Relaxed crystal structures

Ba3SnO4 (Pnma), relaxed in r2SCAN:
{"group": "Pnma", "cell": {"a": 10.649, "b": 7.971, "c": 8.053}, "sites": [["Ba", "4c", 0.0078, 0.25, 0.1884], ["Ba", "8d", 0.2962, -0.0054, -0.0168], ["Sn", "4c", 0.0172, 0.25, 0.7699], ["O", "4c", 0.2702, 0.25, 0.2865], ["O", "4c", 1.0035, 0.25, 0.5153], ["O", "8d", 0.8989, 0.0594, 0.8188]]}

Ba3SnO4 (P21/c), relaxed in r2SCAN:
{"group": "P2_1/n", "cell": {"a": 8.059, "b": 10.616, "c": 8.028, "beta": 96.41}, "sites": [["Ba", "4e", 0.185, 0.0073, 0.2261], ["Ba", "4e", 0.9941, 0.2984, 0.9912], ["Ba", "4e", 0.9767, 0.2969, 0.5047], ["Sn", "4e", 0.7724, 0.0159, 0.2799], ["O", "4e", 0.2808, 0.2716, 0.2138], ["O", "4e", 0.5159, 0.0014, 0.2413], ["O", "4e", 0.8415, 0.9076, 0.0917], ["O", "4e", 0.8043, 0.8903, 0.4684]]}

Ba5Bi2O2 (Pnma), relaxed in r2SCAN:
{"group": "Pnma", "cell": {"a": 7.576, "b": 22.422, "c": 7.649}, "sites": [["Bi", "8d", 0.4952, 0.1127, 0.0022], ["O", "4a", 0, 0, 0], ["O", "4c", 0.9739, 0.25, 0.9284], ["Ba", "8d", 0.2493, 0.9957, 0.2483], ["Ba", "8d", 0.0159, 0.1438, 0.0318], ["Ba", "4c", 0.6413, 0.25, 0.8591]]}

Ba5Bi2O2 (Pnma), relaxed in r2SCANh:
{"group": "Pnma", "cell": {"a": 7.564, "b": 22.403, "c": 7.636}, "sites": [["Bi", "8d", 0.4953, 0.1127, 0.0021], ["O", "4a", 0, 0, 0], ["O", "4c", 0.9738, 0.25, 0.9285], ["Ba", "8d", 0.2494, 0.9959, 0.2485], ["Ba", "8d", 0.0155, 0.1438, 0.0314], ["Ba", "4c", 0.6415, 0.25, 0.8589]]}
